Relaxed surfaces of IrNi40Te32 (Pm)

Miller indices refer to the conventional cell with roughly a = 14.9 Å, b = 7.5 Å, c = 12.3 Å, beta = 89.4°. A slab's termination, or an adsorbate's site, needn't be the most stable one. Unless it was free, the lattice is the bulk crystal's, which may come from another functional.

A (001) slab (IrNi40Te32, net moment 0.8 μB), relaxed in r2SCAN with the first 37 atoms held:
73
Lattice="7.4941 0 0 0 14.9547 0 0 0 24.1571" pbc="T T F"
Te 1.855 10.101 5.981
Te 5.639 10.101 5.981
Te 1.876 2.665 6.083
Te 5.618 2.665 6.083
Te 1.842 13.867 6.118
Te 5.652 13.867 6.118
Te 1.882 6.366 6.226
Te 5.612 6.366 6.226
Ir 3.747 12 6.153
Ni 0 2.612 7.738
Ni 3.747 2.608 7.749
Ni 0 10.122 7.717
Ni 1.875 0.788 7.765
Ni 5.619 0.788 7.765
Ni 1.869 4.468 7.823
Ni 5.625 4.468 7.823
Ni 1.844 8.303 7.776
Ni 5.65 8.303 7.776
Ni 3.747 10.068 7.796
Ni 0 6.393 7.875
Ni 3.747 6.377 7.891
Ni 1.863 11.964 7.888
Ni 5.631 11.964 7.888
Ni 3.747 13.839 7.936
Ni 0 13.876 7.858
Te 3.747 0.735 9.564
Te 0 0.77 9.57
Ni 1.874 2.609 9.596
Ni 5.62 2.609 9.596
Te 0 4.496 9.581
Te 3.747 4.489 9.593
Te 0 8.258 9.585
Te 3.747 8.273 9.562
Ni 1.863 10.077 9.644
Ni 5.631 10.077 9.644
Te 0 11.989 9.565
Te 3.747 11.959 9.662
Te 1.874 2.786 12.203
Te 5.621 2.786 12.203
Ni 0 4.663 12.198
Ni 3.747 4.659 12.208
Te 1.874 6.514 12.195
Te 5.62 6.514 12.195
Te 1.871 10.266 12.234
Te 5.623 10.266 12.234
Ni 0 12.141 12.219
Ni 3.747 12.146 12.243
Te 1.873 13.986 12.208
Te 5.621 13.986 12.208
Ni 1.878 0.906 13.907
Ni 5.616 0.906 13.907
Ni 1.879 8.377 13.916
Ni 5.615 8.377 13.916
Ni 0 2.821 13.975
Ni 3.747 2.817 13.982
Ni 1.873 4.668 14.043
Ni 5.621 4.668 14.043
Ni 0 6.48 13.99
Ni 3.747 6.484 13.996
Ni 0 10.307 14
Ni 3.747 10.297 14.005
Ni 0 13.956 14.001
Ni 3.747 13.961 14.01
Ni 1.871 12.149 14.073
Ni 5.623 12.149 14.073
Te 0 0.922 15.567
Te 3.747 0.922 15.583
Te 0 8.39 15.574
Te 3.747 8.387 15.591
Te 0 4.639 15.712
Te 3.747 4.64 15.709
Te 0 12.126 15.74
Te 3.747 12.122 15.735

A (001) slab with H added as an adsorbate (HIrNi40Te32, net moment 0.5 μB), relaxed in r2SCAN with the first 36 atoms held:
74
Lattice="7.4941 0 0 0 14.9547 0 0 0 24.1571" pbc="T T F"
Te 0 12.125 5.898
Te 3.747 12.121 5.9
Te 0 4.647 5.952
Te 3.747 4.647 5.953
Te 0 0.937 6.083
Te 3.747 0.942 6.064
Te 0 8.394 6.084
Te 3.747 8.39 6.061
Ni 1.873 4.675 7.621
Ni 5.621 4.675 7.621
Ni 3.747 10.305 7.64
Ni 1.871 12.151 7.564
Ni 5.623 12.151 7.564
Ni 0 13.958 7.634
Ni 3.747 13.964 7.618
Ni 1.879 0.92 7.739
Ni 5.616 0.92 7.739
Ni 0 2.831 7.689
Ni 3.747 2.827 7.682
Ni 0 6.487 7.672
Ni 3.747 6.493 7.662
Ni 1.88 8.386 7.738
Ni 5.614 8.386 7.738
Ni 0 10.317 7.654
Te 1.873 10.279 9.417
Te 5.621 10.279 9.417
Ni 0 12.153 9.447
Ni 3.747 12.153 9.4
Te 1.879 13.988 9.416
Te 5.615 13.988 9.416
Te 1.873 2.792 9.458
Te 5.621 2.792 9.458
Ni 0 4.678 9.479
Ni 3.747 4.678 9.461
Te 1.876 6.527 9.462
Te 5.618 6.527 9.462
Ni 1.856 10.065 12.014
Ni 5.638 10.065 12.014
Te 3.747 11.963 12.008
Te 0 0.778 12.094
Te 3.747 0.772 12.072
Ni 1.872 2.636 12.083
Ni 5.622 2.636 12.083
Te 0 4.507 12.085
Te 3.747 4.502 12.081
Te 0 8.265 12.079
Te 3.747 8.259 12.088
Te 0 12 12.076
Ni 3.747 13.85 13.708
Ni 0 6.4 13.796
Ni 3.747 6.386 13.784
Ni 3.747 10.079 13.848
Ni 1.872 11.978 13.755
Ni 5.622 11.978 13.755
Ni 0 13.878 13.78
Ni 1.882 0.801 13.879
Ni 5.612 0.801 13.879
Ni 0 2.619 13.928
Ni 3.747 2.621 13.92
Ni 1.866 4.478 13.855
Ni 5.628 4.478 13.855
Ni 1.851 8.295 13.876
Ni 5.643 8.295 13.876
Ni 0 10.136 13.908
Te 1.881 6.375 15.449
Te 5.613 6.375 15.449
Te 1.832 13.885 15.521
Te 5.662 13.885 15.521
Te 1.875 2.664 15.582
Te 5.619 2.664 15.582
Ir 3.747 12.007 15.566
Te 1.84 10.096 15.656
Te 5.654 10.096 15.656
H 3.747 12.016 17.151

A (001) slab with S added as an adsorbate (IrNi40STe32, net moment 0.8 μB), relaxed in r2SCAN with the first 36 atoms held:
74
Lattice="7.4941 0 0 0 14.9547 0 0 0 24.1571" pbc="T T F"
Te 0 12.125 5.898
Te 3.747 12.121 5.9
Te 0 4.647 5.952
Te 3.747 4.647 5.953
Te 0 0.937 6.083
Te 3.747 0.942 6.064
Te 0 8.394 6.084
Te 3.747 8.39 6.061
Ni 1.873 4.675 7.621
Ni 5.621 4.675 7.621
Ni 3.747 10.305 7.64
Ni 1.871 12.151 7.564
Ni 5.623 12.151 7.564
Ni 0 13.958 7.634
Ni 3.747 13.964 7.618
Ni 1.879 0.92 7.739
Ni 5.616 0.92 7.739
Ni 0 2.831 7.689
Ni 3.747 2.827 7.682
Ni 0 6.487 7.672
Ni 3.747 6.493 7.662
Ni 1.88 8.386 7.738
Ni 5.614 8.386 7.738
Ni 0 10.317 7.654
Te 1.873 10.279 9.417
Te 5.621 10.279 9.417
Ni 0 12.153 9.447
Ni 3.747 12.153 9.4
Te 1.879 13.988 9.416
Te 5.615 13.988 9.416
Te 1.873 2.792 9.458
Te 5.621 2.792 9.458
Ni 0 4.678 9.479
Ni 3.747 4.678 9.461
Te 1.876 6.527 9.462
Te 5.618 6.527 9.462
Te 0 8.256 12.042
Ni 1.871 10.092 12.023
Ni 5.623 10.092 12.023
Te 3.747 11.959 12.027
Te 3.747 0.749 12.083
Te 0 0.791 12.056
Ni 1.877 2.636 12.066
Ni 5.617 2.636 12.066
Te 0 4.507 12.076
Te 3.747 4.503 12.072
Te 3.747 8.274 12.072
Te 0 11.984 12.078
Ni 0 13.876 13.717
Ni 1.877 0.816 13.848
Ni 5.618 0.816 13.848
Ni 1.868 4.473 13.845
Ni 5.626 4.473 13.845
Ni 0 6.399 13.774
Ni 3.747 6.386 13.765
Ni 1.861 8.275 13.83
Ni 5.633 8.275 13.83
Ni 1.907 11.957 13.832
Ni 5.587 11.957 13.832
Ni 3.747 13.813 13.775
Ni 0 2.618 13.917
Ni 3.747 2.625 13.911
Ni 0 10.117 13.852
Ni 3.747 10.114 13.926
Te 1.88 6.374 15.433
Te 5.614 6.374 15.433
Te 1.805 13.902 15.473
Te 5.689 13.902 15.473
Te 1.876 2.66 15.575
Te 5.618 2.66 15.575
Te 1.81 10.061 15.606
Te 5.684 10.061 15.606
Ir 3.747 12.034 15.852
S 3.747 12.03 18.023

A (001) slab with S added as an adsorbate (IrNi40STe32, net moment 1.5 μB), relaxed in r2SCAN with the first 36 atoms held:
74
Lattice="7.4941 0 0 0 14.9547 0 0 0 24.1571" pbc="T T F"
Te 0 12.125 5.898
Te 3.747 12.121 5.9
Te 0 4.647 5.952
Te 3.747 4.647 5.953
Te 0 0.937 6.083
Te 3.747 0.942 6.064
Te 0 8.394 6.084
Te 3.747 8.39 6.061
Ni 1.873 4.675 7.621
Ni 5.621 4.675 7.621
Ni 3.747 10.305 7.64
Ni 1.871 12.151 7.564
Ni 5.623 12.151 7.564
Ni 0 13.958 7.634
Ni 3.747 13.964 7.618
Ni 1.879 0.92 7.739
Ni 5.616 0.92 7.739
Ni 0 2.831 7.689
Ni 3.747 2.827 7.682
Ni 0 6.487 7.672
Ni 3.747 6.493 7.662
Ni 1.88 8.386 7.738
Ni 5.614 8.386 7.738
Ni 0 10.317 7.654
Te 1.873 10.279 9.417
Te 5.621 10.279 9.417
Ni 0 12.153 9.447
Ni 3.747 12.153 9.4
Te 1.879 13.988 9.416
Te 5.615 13.988 9.416
Te 1.873 2.792 9.458
Te 5.621 2.792 9.458
Ni 0 4.678 9.479
Ni 3.747 4.678 9.461
Te 1.876 6.527 9.462
Te 5.618 6.527 9.462
Ni 5.582 10.096 12.01
Te 3.735 11.951 12.011
Te 0.03 0.786 12.084
Te 3.778 0.778 12.054
Ni 1.895 2.642 12.066
Ni 5.646 2.657 12.065
Te 0.009 4.511 12.077
Te 3.764 4.509 12.07
Te 3.744 8.293 12.1
Te 7.463 8.273 12.066
Ni 1.882 10.117 12.053
Te 0.043 12.008 12.103
Ni 5.631 11.996 13.729
Ni 3.769 13.858 13.688
Ni 1.882 4.459 13.831
Ni 3.753 6.38 13.775
Ni 7.471 6.397 13.784
Ni 1.833 8.196 13.766
Ni 7.435 10.127 13.845
Ni 0.11 13.882 13.766
Ni 1.921 0.823 13.864
Ni 5.649 0.834 13.852
Ni 0.023 2.629 13.924
Ni 3.769 2.625 13.914
Ni 5.635 4.477 13.854
Ni 5.601 8.308 13.873
Ni 3.647 10.088 14.039
Ni 1.905 11.886 13.969
Te 1.871 6.332 15.424
Te 5.603 6.378 15.448
Te 5.738 13.91 15.441
Te 1.903 13.95 15.535
Te 1.898 2.671 15.578
Te 5.641 2.668 15.579
Te 1.703 9.902 15.632
Te 5.652 10.116 15.645
Ir 3.876 12.137 15.65
S 2.817 11.202 17.453
